Relaxed point defects in Ba3SrTi4O12 (I4mm)

Each is one defect in a periodic cell, named by the atoms that it adds and removes. Nearby atoms may have rearranged, and its site needn't be the most stable one. Unless it was free, the lattice is the bulk crystal's, which may come from another functional.

Sr in place of one Ti atom (Ba12O48Sr5Ti15, charge -2), loosely relaxed in r2SCAN:
80
Lattice="-7.9115 7.9115 0 7.9115 7.9115 0 0 7.9115 -8.1232" pbc="T T T"
Sr 3.949 11.882 -8.094
Sr 3.915 19.756 -8.086
O -0.256 9.914 -6.284
O 2.088 12.133 -6.278
O -5.874 15.565 -6.288
O -3.696 17.869 -6.261
O -2.02 11.889 -6.171
O -3.911 13.787 -6.166
O 4.013 13.885 -6.158
O -1.928 15.805 -6.155
O 5.93 15.81 -6.164
O 1.989 15.856 -6.188
O 0.035 17.797 -6.18
O 3.924 17.823 -6.184
O -1.929 19.814 -6.164
O 2.015 19.75 -6.195
O 0.002 21.747 -6.158
Sr 1.956 9.885 -6.116
O 0.001 13.873 -6.148
Ti 1.971 17.799 -6.117
Ti -2.03 9.863 -6.025
Ti -5.998 13.802 -6.028
Ti -2.028 13.825 -6.044
Ti 5.897 13.841 -6.038
Ti 1.914 13.903 -6.03
Ti -1.929 17.776 -6.029
O -1.945 13.869 -4.163
O 5.974 13.875 -4.157
O -1.916 17.759 -4.152
O 1.953 17.771 -4.185
Ba 3.929 7.911 -4.087
O -1.94 9.853 -4.148
Ba -3.972 11.858 -4.092
Ba -0.015 11.859 -4.078
Ba 3.939 11.858 -4.1
O -5.96 13.866 -4.147
O 1.949 13.888 -4.149
Ba 3.94 15.821 -4.087
Ba -0.01 19.772 -4.088
Sr -0.053 7.881 -3.954
Sr -0.027 15.813 -4.033
O 1.921 9.822 -3.851
O -3.913 9.89 -2.162
O -5.924 11.888 -2.166
O 0.005 5.953 -2.126
O -1.939 7.894 -2.134
O 1.969 7.883 -2.063
Ti -5.979 9.884 -2.103
O -0.01 9.869 -2.058
O 3.986 9.9 -2.092
O -1.969 11.872 -2.127
O 1.998 11.878 -2.09
O 5.942 11.871 -2.134
O -3.931 13.832 -2.115
O 3.978 13.829 -2.121
O 0.009 13.855 -2.127
O -1.949 15.81 -2.137
O 1.965 15.804 -2.148
O 0.002 17.772 -2.143
Ti -2.026 5.918 -1.996
Ti 1.941 5.925 -1.992
Ti -2.024 9.895 -1.993
Ti 1.926 9.883 -2.017
Ti 5.879 9.893 -1.998
Ti -2.021 13.839 -2.001
Ti 1.94 13.829 -1.994
O -5.86 9.95 -0.32
O -1.969 9.908 -0.15
O 5.865 9.92 -0.156
O 2.014 13.765 -0.152
O -1.995 5.903 -0.127
O 2 5.933 -0.148
O -1.995 13.819 -0.132
Ba -0.016 3.962 -0.033
Ba -3.959 7.909 -0.031
Ba -0.007 7.912 -0.018
Ba 3.932 7.911 -0.024
O 2.018 9.925 -0.043
Ba -0.013 11.856 -0.021
Ba -0.016 15.812 -0.028

Sr in place of one Ti atom (Ba12O48Sr5Ti15, charge -1, atomic moments summing to 0.9 μB), loosely relaxed in r2SCAN:
80
Lattice="-7.9115 7.9115 0 7.9115 7.9115 0 0 7.9115 -8.1232" pbc="T T T"
O -0.271 9.929 -6.275
O 2.135 12.143 -6.277
O -5.847 15.56 -6.275
O -3.689 17.888 -6.257
O -2.037 11.89 -6.175
O -3.913 13.776 -6.172
O -0.002 13.865 -6.152
O 4.013 13.899 -6.16
O -1.932 15.805 -6.156
O 5.92 15.812 -6.164
O 1.988 15.857 -6.191
O 0.034 17.802 -6.183
O 3.923 17.825 -6.187
O -1.933 19.818 -6.165
O 2.015 19.75 -6.198
O 0 21.752 -6.159
Sr 1.952 9.891 -6.118
Ti 1.971 17.801 -6.121
Ti -2.047 9.859 -6.02
Ti -5.993 13.792 -6.025
Ti -2.016 13.827 -6.04
Ti 5.912 13.836 -6.033
Ti 1.913 13.912 -6.027
Ti -1.922 17.763 -6.025
O -1.949 9.854 -4.151
O -5.959 13.86 -4.152
O -1.944 13.869 -4.171
O 1.945 13.891 -4.154
O 5.971 13.873 -4.164
O -1.915 17.758 -4.156
O 1.952 17.772 -4.191
Ba 3.925 7.913 -4.073
Ba -3.977 11.857 -4.081
Ba -0.01 11.854 -4.069
Ba 3.932 11.851 -4.084
Ba 3.933 15.824 -4.07
Ba -0.004 19.769 -4.074
Sr -0.021 15.815 -4.007
Sr -0.045 7.883 -3.929
O 1.918 9.823 -3.853
O -3.916 9.893 -2.153
O -5.922 11.887 -2.158
O 0.004 5.95 -2.126
O -1.943 7.894 -2.135
O 1.967 7.884 -2.065
Ti -5.979 9.881 -2.11
O -0.012 9.869 -2.06
O 3.984 9.901 -2.088
O -1.969 11.872 -2.124
O 1.997 11.878 -2.086
O 5.939 11.87 -2.126
O -3.931 13.831 -2.111
O 3.979 13.826 -2.116
O 0.008 13.857 -2.129
O -1.948 15.809 -2.137
O 1.963 15.804 -2.146
O 0.002 17.772 -2.141
Ti -2.022 5.92 -1.988
Ti 1.942 5.923 -1.99
Ti -2.022 9.893 -1.989
Ti 1.927 9.883 -2.023
Ti 5.88 9.891 -1.995
Ti -2.018 13.84 -1.992
Ti 1.941 13.828 -1.991
O -5.864 9.946 -0.325
O 5.865 9.918 -0.155
O 2.01 13.773 -0.15
O -1.994 5.902 -0.123
O 1.998 5.936 -0.147
O -1.969 9.908 -0.147
O -1.993 13.819 -0.128
Ba -0.011 3.958 -0.044
Sr 3.941 3.959 -0.019
Ba -3.958 7.909 -0.047
Ba -0.012 7.908 -0.034
Ba 3.934 7.912 -0.041
O 2.013 9.92 -0.043
Sr 3.903 11.839 -0.001
Ba -0.008 11.858 -0.035
Ba -0.015 15.817 -0.04

Ti in place of one O atom (Ba12O47Sr4Ti17, charge +2), loosely relaxed in r2SCAN:
80
Lattice="-7.9115 7.9115 0 7.9115 7.9115 0 0 7.9115 -8.1232" pbc="T T T"
Ba -0.005 11.857 -8.108
O 2.06 13.736 -8.112
O 2.063 17.904 -8.111
Ba -0.002 19.778 -8.113
Sr -3.947 11.986 -8.013
Ba -0.008 15.826 -8.033
Sr -3.947 19.657 -8.012
O -5.937 15.82 -6.336
O 5.812 15.821 -6.283
O -0.027 9.85 -6.181
Ti -2.078 9.973 -6.152
O -2.006 11.889 -6.222
O 3.937 13.774 -6.174
Ti 5.833 13.757 -6.152
O -3.914 13.86 -6.158
O -3.913 17.781 -6.157
O 3.937 17.866 -6.173
O -2.005 19.753 -6.223
O -0.028 21.79 -6.183
Ti 1.953 9.818 -6.097
O 1.995 11.793 -6.059
O -5.916 11.934 -6.058
O 0.014 13.808 -6.138
Ti -5.957 13.917 -6.095
O -1.911 15.821 -6.107
O 1.966 15.819 -6.119
O 0.015 17.833 -6.137
Ti 1.942 13.826 -6.013
Ti -1.962 13.853 -6.019
Ti -1.963 17.789 -6.019
Ti 1.941 17.823 -6.013
Sr -0.6 7.908 -4.569
O 1.94 6.336 -4.174
O 1.94 9.48 -4.175
O -1.995 9.896 -4.231
O -1.906 13.823 -4.159
O 5.917 13.833 -4.23
O -1.905 17.819 -4.159
Ba 0.027 4.045 -4.083
Ba 0.027 11.775 -4.082
Ba -3.952 11.88 -4.09
Ba 3.958 11.852 -4.092
O 1.955 13.879 -4.135
Ba -3.758 15.82 -4.097
Ba 3.885 15.82 -4.101
O 1.956 17.763 -4.135
Sr 0.025 15.822 -4.028
Ti 1.331 7.91 -2.989
O 0.3 6.411 -2.163
O -2.017 7.909 -2.217
O 0.3 9.408 -2.165
O -5.958 11.828 -2.155
O 1.954 11.902 -2.157
O -1.856 4.017 -2.119
O -3.928 9.936 -2.082
O 4.017 9.922 -2.088
O -1.857 11.802 -2.119
O -3.894 13.808 -2.086
O 3.983 13.794 -2.081
O 0.021 13.866 -2.095
O -1.925 15.821 -2.108
O 1.991 15.821 -2.085
O 0.021 17.776 -2.095
Ti -2.077 5.966 -2.013
Ti -5.981 9.864 -1.997
Ti -2.076 9.854 -2.013
Ti 5.967 9.924 -1.989
Ti -1.944 13.807 -1.989
Ti 1.93 13.865 -1.997
Ti 2.143 5.75 -1.807
Ti 2.143 10.071 -1.806
O -1.944 5.951 -0.155
O -1.945 9.869 -0.155
O -5.893 9.944 -0.098
O 5.903 9.959 -0.114
O -2.007 13.769 -0.114
O 2.018 13.785 -0.099
Ba -0.022 15.821 -0.061
Ba -3.948 7.909 -0.013
Ba 3.958 7.909 -0.017

Ti in place of one O atom (Ba12O47Sr4Ti17, charge +4), loosely relaxed in r2SCAN:
80
Lattice="-7.9115 7.9115 0 7.9115 7.9115 0 0 7.9115 -8.1232" pbc="T T T"
O 2.091 13.754 -8.122
O 2.09 17.891 -8.122
Ba -0.024 15.82 -8.023
O 0.021 9.724 -6.438
O 0.022 21.932 -6.443
Ti 2.094 10.066 -6.347
Ti -5.816 13.669 -6.347
O -1.742 7.918 -6.166
O -1.933 11.842 -6.184
O -3.957 13.84 -6.193
O -3.959 17.812 -6.193
O -1.93 19.824 -6.183
O 1.995 11.886 -6.108
O 0.04 13.868 -6.128
O 4.019 13.874 -6.145
O -1.952 15.833 -6.142
O 1.998 15.824 -6.133
O 0.042 17.783 -6.127
O 4.022 17.777 -6.147
O 1.997 19.764 -6.105
Ti -1.972 9.876 -6.034
Ti -1.921 13.822 -6.042
Ti 5.939 13.839 -6.034
Ti 1.991 13.893 -6.009
Ti -1.923 17.782 -6.04
Ti 1.987 17.752 -6.009
Ti 0.445 7.913 -5.72
O 1.635 6.576 -4.698
O 1.636 9.251 -4.695
O -1.852 5.996 -4.177
O -1.855 9.831 -4.179
O -1.944 13.823 -4.202
O 2.016 13.86 -4.155
O -1.945 17.824 -4.2
O 2.016 17.782 -4.155
Ba 0.032 4.039 -4.083
Ba -3.882 7.91 -4.052
Ba 0.036 11.779 -4.081
Ba -3.912 11.853 -4.098
Ba 4 11.877 -4.099
Ba -4.005 15.818 -4.111
Sr -0.029 15.818 -4.08
Sr -0.09 7.911 -3.241
O 3.94 9.892 -2.168
O 2.035 11.812 -2.17
O -5.878 11.913 -2.17
O -3.973 13.836 -2.168
O 0.056 13.825 -2.19
O -1.943 15.821 -2.236
O 2.009 15.815 -2.157
O 0.058 17.817 -2.192
Ti -5.952 9.921 -2.1
O -3.915 9.93 -2.113
Ti 5.869 9.897 -2.065
O -1.977 11.862 -2.12
O 5.935 11.869 -2.12
Ti -2.041 13.833 -2.063
Ti 1.959 13.826 -2.1
O 3.997 13.8 -2.115
O 0.073 5.907 -1.986
O -2.018 7.91 -1.963
O 2.004 7.908 -1.964
O 0.07 9.91 -1.985
Ti -2.055 5.874 -1.921
Ti -2.053 9.945 -1.916
Ti 2.003 5.912 -1.789
Ti 2.002 9.915 -1.789
Ba -0.055 15.824 -0.404
O 5.882 9.904 -0.22
O -5.849 9.958 -0.169
O -2.031 13.832 -0.22
O 2.065 13.772 -0.167
Ba -0.029 3.929 -0.053
O -2.009 5.863 -0.07
Ba -3.943 7.909 -0.066
O -2.01 9.961 -0.068
Ba -0.03 11.893 -0.051
Sr -3.85 3.902 -0.025
Ba 4.025 7.912 0
Sr -3.846 11.919 -0.018

Ti in place of one O atom (Ba12O47Sr4Ti17, charge +6), loosely relaxed in r2SCAN:
80
Lattice="-7.9115 7.9115 0 7.9115 7.9115 0 0 7.9115 -8.1232" pbc="T T T"
Ba -0.028 11.877 -8.097
O 2.132 13.75 -8.063
Ba 4.004 15.811 -8.108
Sr -3.839 19.742 -8.045
Ba -0.087 15.841 -7.718
Ti -5.943 13.826 -6.415
Ti 1.999 9.913 -6.266
O 0.083 9.976 -6.259
O 5.907 15.861 -6.298
O 3.884 17.899 -6.301
Ti -2.127 9.979 -6.16
O -5.903 11.907 -6.156
O -2.03 11.914 -6.207
O -5.911 15.879 -6.212
O -3.902 17.865 -6.168
O -1.96 19.788 -6.183
O 0.063 21.799 -6.227
O 2.055 11.897 -6.091
Ti 1.981 13.782 -6.085
O 3.998 13.841 -6.11
Ti 5.895 13.835 -6.07
O 0.06 13.857 -6.06
O 2.008 15.92 -6.099
O 0.07 17.864 -6.085
O -3.998 13.864 -6.04
Ti -2.067 13.858 -5.984
O -1.982 15.847 -6.018
Ti -2.011 17.849 -5.95
Ti 1.949 17.798 -5.805
Sr -0.135 8.076 -4.915
O -1.985 9.885 -4.313
O -1.855 6.001 -4.227
Ba -0.04 11.851 -4.151
Ba 0.012 4.084 -4.056
Ba -3.878 7.899 -4.09
O 2.003 9.857 -4.137
Ba -3.914 11.868 -4.069
Ba 4.022 11.926 -4.098
O -1.958 13.843 -4.125
Ba -3.99 15.808 -4.092
O -1.946 17.848 -4.109
O -5.893 9.908 -4.021
O 1.999 13.861 -4.046
Sr -0.07 15.808 -4.031
O 1.446 6.62 -3.558
Ti 0.332 7.647 -2.403
Ti 2.06 10.01 -2.344
O -1.643 7.844 -2.236
O 0.072 9.675 -2.221
Ti 1.947 13.89 -2.176
O -1.94 4.017 -2.072
O -3.923 5.963 -2.07
O -3.885 9.84 -2.089
O -7.858 9.896 -2.09
O -1.919 11.823 -2.116
O -5.887 11.896 -2.095
O -3.952 13.854 -2.111
O 0.032 13.869 -2.112
O -1.939 15.84 -2.133
O 1.98 15.832 -2.066
Ti -5.952 9.84 -1.996
Ti -2 9.937 -1.986
O 3.933 9.928 -2.022
Ti 5.937 9.892 -1.996
O 1.97 11.822 -1.967
Ti -1.931 13.855 -2.009
Ti -2.076 5.887 -1.873
Ti 2.156 5.763 -1.801
O 0.042 6.033 -1.614
O 1.9 8.148 -1.539
O -1.995 13.786 -0.165
O -1.93 9.878 -0.145
O -5.834 9.986 -0.081
O 5.915 9.959 -0.146
O 2.055 13.817 -0.086
Ba -0.035 15.837 -0.122
Sr -3.905 4.015 -0.022
O -2.095 5.957 -0.021
Ba -3.92 7.957 -0.001
Ba -0.037 11.863 -0.022

Ti in place of one O atom (Ba12O47Sr4Ti17, charge +3, atomic moments summing to 0.9 μB), loosely relaxed in r2SCAN:
80
Lattice="-7.9115 7.9115 0 7.9115 7.9115 0 0 7.9115 -8.1232" pbc="T T T"
Ba 4.029 15.824 -8.115
Ba -0.019 15.822 -8.012
O 0.019 9.726 -6.441
O 0.019 21.922 -6.443
Ti 2.095 10.055 -6.347
Ti -5.817 13.678 -6.348
O -1.757 7.913 -6.166
O -1.939 11.833 -6.183
O -3.968 13.841 -6.193
O -3.968 17.805 -6.193
O -1.938 19.821 -6.182
O 1.987 11.872 -6.107
O 0.032 13.86 -6.132
O 4.02 13.865 -6.146
O -1.956 15.826 -6.14
O 1.997 15.822 -6.132
O 0.033 17.785 -6.131
O 4.02 17.782 -6.146
O 1.986 19.772 -6.105
Ti -1.959 9.879 -6.032
Ti -1.907 13.838 -6.044
Ti 5.952 13.848 -6.032
Ti 2.005 13.893 -6.013
Ti -1.908 17.793 -6.043
Ti 2.005 17.752 -6.013
Ti 0.444 7.911 -5.72
O 1.626 6.577 -4.685
O 1.627 9.246 -4.683
O -1.852 5.995 -4.164
O -1.852 9.828 -4.166
O -1.945 13.824 -4.188
O -1.946 17.822 -4.187
Ba 0.033 4.035 -4.093
Ba -3.88 7.911 -4.06
Ba 0.036 11.786 -4.091
Ba -3.905 11.854 -4.11
Ba 4.004 11.877 -4.109
O 2.012 13.86 -4.145
Ba -4.003 15.821 -4.122
Sr -0.018 15.821 -4.098
O 2.012 17.783 -4.145
Sr -0.086 7.91 -3.242
O 3.936 9.89 -2.172
O 2.03 11.811 -2.175
O -5.882 11.916 -2.176
O -3.977 13.839 -2.171
O 0.049 13.825 -2.187
O -1.947 15.822 -2.231
O 2.007 15.817 -2.155
O 0.05 17.818 -2.189
Ti -5.946 9.921 -2.106
O -3.918 9.93 -2.118
Ti 5.878 9.897 -2.073
O -1.981 11.863 -2.119
O 5.931 11.869 -2.119
Ti -2.032 13.835 -2.073
Ti 1.965 13.826 -2.106
O 3.994 13.8 -2.118
O 0.07 5.906 -1.984
O -2.025 7.911 -1.959
O 2.004 7.908 -1.957
O 0.068 9.913 -1.983
Ti -2.05 5.873 -1.926
Ti -2.05 9.948 -1.924
Ti 2.009 5.911 -1.794
Ti 2.008 9.917 -1.794
Ba -0.05 15.824 -0.403
O 5.878 9.904 -0.221
O -5.853 9.956 -0.174
O -2.034 13.831 -0.221
O 2.06 13.774 -0.173
O -2.014 5.862 -0.073
Ba -3.942 7.911 -0.063
O -2.014 9.961 -0.072
Sr -3.841 3.904 -0.004
Ba -0.028 3.93 -0.048
O 2.094 5.838 -0.003
O 2.093 9.984 -0.003
Sr -3.839 11.918 -0.001
Ba -0.028 11.892 -0.047

Ti in place of one O atom (Ba12O47Sr4Ti17, charge +5, atomic moments summing to 0.8 μB), loosely relaxed in r2SCAN:
80
Lattice="-7.9115 7.9115 0 7.9115 7.9115 0 0 7.9115 -8.1232" pbc="T T T"
O 2.093 13.756 -8.102
Ba 4.029 15.824 -8.119
O 2.093 17.889 -8.1
Ba -0.024 15.822 -8.017
O 0.017 9.715 -6.493
O 0.016 21.935 -6.495
Ti 2.093 10.118 -6.354
Ti -5.817 13.616 -6.353
O -1.928 11.84 -6.182
O -3.966 13.832 -6.191
O -3.967 17.818 -6.19
O -1.928 19.818 -6.182
O -1.696 7.916 -6.121
O 1.994 11.893 -6.092
O 0.043 13.87 -6.115
O 4.024 13.877 -6.138
O -1.958 15.83 -6.136
O 2 15.823 -6.125
O 0.045 17.778 -6.114
O 4.029 17.771 -6.139
O 1.997 19.753 -6.09
Ti -1.985 9.914 -6.038
Ti -1.924 13.836 -6.037
Ti 5.927 13.809 -6.039
Ti 1.987 13.912 -5.998
Ti 1.981 17.733 -5.998
Ti -1.928 17.781 -6.036
Ti 0.323 7.912 -5.771
O 1.612 6.628 -4.787
O 1.613 9.195 -4.787
O -1.838 5.984 -4.184
O -1.839 9.842 -4.186
O -1.951 13.821 -4.201
O -1.952 17.825 -4.199
Ba 0.029 4.025 -4.067
Ba 3.897 7.908 -4.108
Ba -3.908 11.844 -4.084
Ba 0.034 11.795 -4.063
Ba 4.004 11.887 -4.085
O 2.024 13.863 -4.145
Sr -0.04 15.82 -4.085
O 2.026 17.78 -4.144
Ba -3.862 7.911 -4.048
Sr -0.056 7.91 -3.239
O 3.933 9.897 -2.17
O -3.979 13.832 -2.169
O 0.061 13.824 -2.194
O -1.956 15.821 -2.243
O 2.015 15.816 -2.154
O 0.063 17.818 -2.196
Ti -5.947 9.914 -2.107
O -3.908 9.924 -2.102
Ti 5.858 9.902 -2.068
O 2.044 11.828 -2.133
O -5.868 11.897 -2.133
O -1.976 11.864 -2.116
O 5.935 11.868 -2.116
Ti -2.051 13.83 -2.066
Ti 1.964 13.834 -2.107
O 4.004 13.806 -2.102
O 0.089 5.904 -1.992
O -2.005 7.911 -1.96
O 2.014 7.908 -1.958
O 0.086 9.914 -1.99
Ti -2.045 5.877 -1.919
Ti -2.044 9.943 -1.915
Ti 2.01 5.908 -1.765
Ti 2.008 9.921 -1.764
Ba -0.074 15.824 -0.464
O 5.87 9.901 -0.221
O -2.043 13.834 -0.22
Ba -0.037 3.931 -0.066
O -1.999 5.864 -0.068
Ba -3.918 7.91 -0.072
O -5.858 9.898 -0.135
O -2 9.959 -0.066
Ba -0.037 11.891 -0.064
O 2.054 13.831 -0.134
Sr -3.837 3.91 -0.043
Sr -3.835 11.912 -0.038

Ti in place of one Ba atom (Ba11O48Sr4Ti17, charge +2), loosely relaxed in r2SCAN:
80
Lattice="-7.9115 7.9115 0 7.9115 7.9115 0 0 7.9115 -8.1232" pbc="T T T"
Ti -0.008 7.915 -7.052
O -1.754 7.912 -6.317
O 0.003 9.668 -6.319
O -7.909 14.068 -6.325
O -6.156 15.824 -6.337
O 1.97 11.848 -6.183
O -1.964 11.85 -6.183
O -3.969 13.855 -6.179
O 0.007 13.856 -6.169
O 3.974 13.855 -6.176
O -1.965 15.823 -6.176
O 1.969 15.823 -6.171
O -3.969 17.793 -6.181
O 0.007 17.789 -6.168
O 3.974 17.793 -6.178
O -1.962 19.796 -6.182
O 1.969 19.799 -6.182
Ti -2.081 9.978 -6.066
Ti 2.057 9.981 -6.066
Ti -5.856 13.754 -6.067
Ti 5.831 13.757 -6.066
Ti -1.953 13.886 -6.037
Ti 1.918 13.892 -6.033
Ti -1.952 17.761 -6.037
Ti 1.919 17.755 -6.033
O -1.911 9.835 -4.229
O 1.932 9.833 -4.233
O -5.982 13.903 -4.235
O -1.943 13.874 -4.208
O 1.957 13.873 -4.2
O 6.003 13.9 -4.229
O -1.944 17.773 -4.208
O 1.959 17.774 -4.2
Ba -0.006 3.962 -4.045
Ba -3.945 7.911 -4.049
Ba 3.944 7.912 -4.039
Ba -3.958 11.865 -4.03
Ba -0.007 11.86 -4.046
Ba 3.953 11.871 -4.029
Sr -0.021 15.823 -3.925
Sr -0.011 7.913 -3.815
O 0.031 5.949 -2.096
O -1.941 7.912 -2.103
O 1.985 7.912 -2.102
O -3.931 9.9 -2.096
O 0.031 9.874 -2.096
O 3.987 9.904 -2.086
O -5.904 11.869 -2.099
O -1.97 11.867 -2.099
O 2.007 11.865 -2.101
O 5.942 11.868 -2.098
O -3.926 13.831 -2.089
O 3.982 13.836 -2.098
O 0.016 13.851 -2.137
O -1.957 15.823 -2.147
O 1.988 15.823 -2.148
O 0.016 17.794 -2.14
Ti -2.029 5.916 -1.946
Ti 1.96 5.916 -1.946
Ti -6.011 9.846 -1.941
Ti -2.029 9.91 -1.947
Ti 1.96 9.909 -1.946
Ti 5.933 9.852 -1.933
Ti -1.979 13.884 -1.933
Ti 1.901 13.889 -1.942
O -2.003 5.901 -0.093
O 2.022 5.896 -0.093
O -5.905 9.913 -0.111
O -2.003 9.923 -0.094
O 2.022 9.927 -0.093
O 5.929 9.899 -0.099
Sr -3.976 11.87 -0.067
Sr 3.935 11.869 -0.068
O -1.986 13.832 -0.1
O 2.01 13.82 -0.112
Ba -0.009 3.943 -0.04
Ba -3.975 7.91 -0.047
Ba -0.009 7.911 -0.041
Ba 3.958 7.911 -0.035
Ba -0.006 11.88 -0.039

Ti in place of one Ba atom (Ba11O48Sr4Ti17, charge +1, atomic moments summing to 0.8 μB), loosely relaxed in r2SCAN:
80
Lattice="-7.9115 7.9115 0 7.9115 7.9115 0 0 7.9115 -8.1232" pbc="T T T"
Ti 0.002 7.912 -7.027
O 0.008 9.736 -6.311
O -6.082 15.823 -6.319
O 6.09 15.823 -6.321
O 0.008 21.911 -6.312
O -1.975 11.853 -6.176
O 1.977 11.851 -6.178
O -3.967 13.846 -6.174
O 3.974 13.844 -6.169
O 0.003 13.85 -6.176
O -1.974 15.823 -6.184
O 1.973 15.823 -6.179
O -3.967 17.801 -6.174
O 0.003 17.796 -6.175
O 3.974 17.802 -6.169
O -1.975 19.793 -6.176
O 1.977 19.795 -6.178
Ti -2.053 9.96 -6.061
Ti 2.042 9.959 -6.061
Ti -5.87 13.776 -6.061
Ti 5.859 13.776 -6.061
Ti -1.958 13.878 -6.041
Ti 1.932 13.882 -6.037
Ti -1.957 17.769 -6.041
Ti 1.932 17.765 -6.037
O -1.915 9.834 -4.222
O 1.938 9.844 -4.223
O -5.974 13.891 -4.222
O -1.94 13.881 -4.207
O 1.952 13.875 -4.202
O 5.996 13.901 -4.222
O -1.94 17.766 -4.207
O 1.953 17.772 -4.202
Ba -0.01 3.971 -4.051
Ba -0.01 11.853 -4.051
Ba -3.941 7.911 -4.05
Ba 3.937 7.911 -4.048
Ba -3.955 11.864 -4.026
Ba 3.956 11.871 -4.025
Sr -0.021 15.824 -3.921
Sr -0.006 7.912 -3.837
O 1.992 15.823 -2.152
O 0.031 5.955 -2.098
O -1.937 7.911 -2.102
O 1.978 7.912 -2.104
O -3.929 9.896 -2.101
O 0.031 9.869 -2.098
O 3.981 9.9 -2.1
O -5.91 11.871 -2.107
O -1.968 11.863 -2.108
O 2.002 11.864 -2.107
O 5.943 11.871 -2.108
O -3.931 13.835 -2.1
O 0.013 13.842 -2.141
O 3.982 13.839 -2.101
O -1.971 15.823 -2.146
O 0.014 17.805 -2.142
Ti -2.029 5.911 -1.96
Ti 1.967 5.912 -1.957
Ti -2.029 9.913 -1.96
Ti 1.967 9.912 -1.957
Ti -6.01 9.848 -1.937
Ti 5.932 9.854 -1.929
Ti -1.979 13.883 -1.929
Ti 1.902 13.889 -1.937
O -2.004 5.9 -0.103
O 2.022 5.896 -0.102
O -5.879 9.939 -0.117
O -2.004 9.924 -0.104
O 2.023 9.927 -0.102
O 5.892 9.936 -0.108
O -2.019 13.799 -0.108
O 2.032 13.796 -0.117
Ba -0.008 3.933 -0.035
Ba -3.989 7.911 -0.04
Ba -0.007 7.912 -0.029
Ba 3.965 7.911 -0.033
Sr -3.976 11.868 -0.039
Ba -0.007 11.891 -0.034
Sr 3.935 11.869 -0.039

Ti in place of one Sr atom (Ba12O48Sr3Ti17, charge +2), loosely relaxed in r2SCAN:
80
Lattice="-7.9115 7.9115 0 7.9115 7.9115 0 0 7.9115 -8.1232" pbc="T T T"
Ba -0.013 7.91 -8.095
Ba -0.008 11.87 -8.104
Ba -3.958 15.823 -8.104
Ba 3.95 15.823 -8.101
Ba -0.008 19.777 -8.104
Sr -3.967 11.872 -7.982
Sr 3.945 11.862 -7.982
Ba -0.006 15.822 -7.944
O 0.015 9.918 -6.217
O -1.985 11.872 -6.184
O 2.021 11.871 -6.188
O -3.928 13.823 -6.179
O 3.983 13.818 -6.176
O -5.893 15.823 -6.228
O 5.919 15.823 -6.22
O -3.927 17.823 -6.181
O 3.982 17.828 -6.179
O -1.984 19.773 -6.184
O 2.021 19.775 -6.188
O 0.014 21.728 -6.217
O 0.029 13.847 -6.124
O -1.957 15.822 -6.128
O 1.998 15.822 -6.136
O 0.029 17.797 -6.124
Ti 1.9 9.844 -6.015
Ti -1.976 9.851 -6.01
Ti -2.021 13.833 -6.011
Ti 1.954 13.833 -6.006
Ti -6.013 13.891 -6.015
Ti 5.936 13.884 -6.01
Ti -2.021 17.813 -6.011
Ti 1.956 17.812 -6.006
O -1.946 9.86 -4.176
O 1.955 9.859 -4.183
O -5.96 13.876 -4.182
O -1.955 13.859 -4.155
O 1.975 13.855 -4.151
O 5.969 13.875 -4.176
O -1.955 17.785 -4.155
O 1.975 17.79 -4.151
Ba -0.007 11.845 -4.105
Ba -3.968 11.867 -4.114
Ba 3.944 11.864 -4.114
Ba -3.986 15.824 -4.108
Sr -0.023 15.823 -4.073
Ba 3.962 15.824 -4.104
Ba -0.007 19.799 -4.105
Ti -0.001 7.908 -3.004
O 0.005 6.163 -2.234
O -1.745 7.91 -2.241
O 1.751 7.91 -2.242
O 0.006 9.657 -2.237
O -3.932 9.866 -2.109
O 3.941 9.864 -2.114
O -1.948 11.847 -2.118
O 1.953 11.843 -2.115
O -5.959 11.889 -2.115
O 5.963 11.886 -2.118
O -3.971 13.869 -2.115
O 0.007 13.866 -2.123
O 3.979 13.867 -2.109
O -1.95 15.822 -2.131
O 1.96 15.822 -2.122
O 0.007 17.779 -2.123
Ti -2.085 5.837 -1.983
Ti 2.067 5.834 -1.98
Ti -5.984 9.854 -1.986
Ti 5.949 9.858 -1.987
Ti -2.085 9.984 -1.984
Ti 2.066 9.987 -1.981
Ti -1.961 13.876 -1.987
Ti 1.928 13.88 -1.986
O 1.99 5.929 -0.15
O -5.894 9.923 -0.154
O 1.989 9.892 -0.151
O 5.909 9.921 -0.161
O -2.004 13.813 -0.161
O 2.018 13.811 -0.155
O -1.972 5.933 -0.148
O -1.97 9.888 -0.149
